Relaxed structures: Cr3Te2Se

Films of Cr3Te2Se with (11-20) faces were cut to different thicknesses. Each has the bulk's composition, and bare surfaces. Indices refer to the conventional cell of the ordered crystal (P-6m2). The in-plane lattice was held at the bulk's, and all atoms relaxed.

The (11-20) surface of Cr3Te2Se (P-6m2), 3.8 Å film, spin-polarized, relaxed in PBEsol (VASP):
12
Lattice="10.0017 0 0 0 6.5917 0 0 0 14.9025" pbc="T T F"
Te 3.223 5.768 6.173
Te 6.778 5.768 6.173
Se 0 2.472 6.421
Cr 1.537 0.824 7.451
Cr 5.001 0.824 7.451
Cr 8.465 0.824 7.451
Cr 1.537 4.12 7.452
Cr 5.001 4.12 7.451
Cr 8.465 4.12 7.452
Se 0 5.768 8.481
Te 3.223 2.472 8.73
Te 6.778 2.472 8.73

The (11-20) surface of Cr3Te2Se (P-6m2), 5.7 Å film, spin-polarized, relaxed in PBEsol (VASP):
18
Lattice="10.0017 0 0 0 6.5917 0 0 0 16.805" pbc="T T F"
Se 0 3.165 6.52
Te 3.018 5.509 6.504
Te 6.984 5.509 6.504
Cr 1.472 1.142 6.782
Cr 8.53 1.142 6.782
Cr 5.001 3.739 6.824
Te 3.351 2.175 8.402
Te 6.651 2.175 8.402
Cr 1.483 4.218 8.402
Cr 8.519 4.218 8.402
Cr 5.001 6.303 8.402
Se 0 6.414 8.402
Cr 1.472 1.142 10.023
Cr 8.53 1.142 10.023
Cr 5.001 3.739 9.98
Se 0 3.165 10.285
Te 3.018 5.509 10.301
Te 6.984 5.509 10.301

The (11-20) surface of Cr3Te2Se (P-6m2), 7.6 Å film, spin-polarized, relaxed in PBEsol (VASP):
24
Lattice="10.0017 0 0 0 6.5917 0 0 0 18.7074" pbc="T T F"
Te 3.066 5.418 6.259
Te 6.935 5.418 6.259
Se 0 2.941 6.53
Cr 1.499 0.946 6.897
Cr 8.502 0.946 6.897
Cr 5.001 0.515 7.16
Cr 5.001 4.297 8.016
Cr 1.514 4.227 8.214
Cr 8.488 4.227 8.214
Te 3.261 2.133 8.528
Te 6.741 2.133 8.528
Se 0 6.35 8.56
Se 0 3.054 10.148
Te 3.261 5.429 10.179
Te 6.741 5.429 10.179
Cr 1.514 0.931 10.493
Cr 8.488 0.931 10.493
Cr 5.001 1.001 10.692
Cr 5.001 3.811 11.547
Cr 1.499 4.242 11.81
Cr 8.502 4.242 11.81
Se 0 6.236 12.178
Te 3.066 2.122 12.448
Te 6.935 2.122 12.448
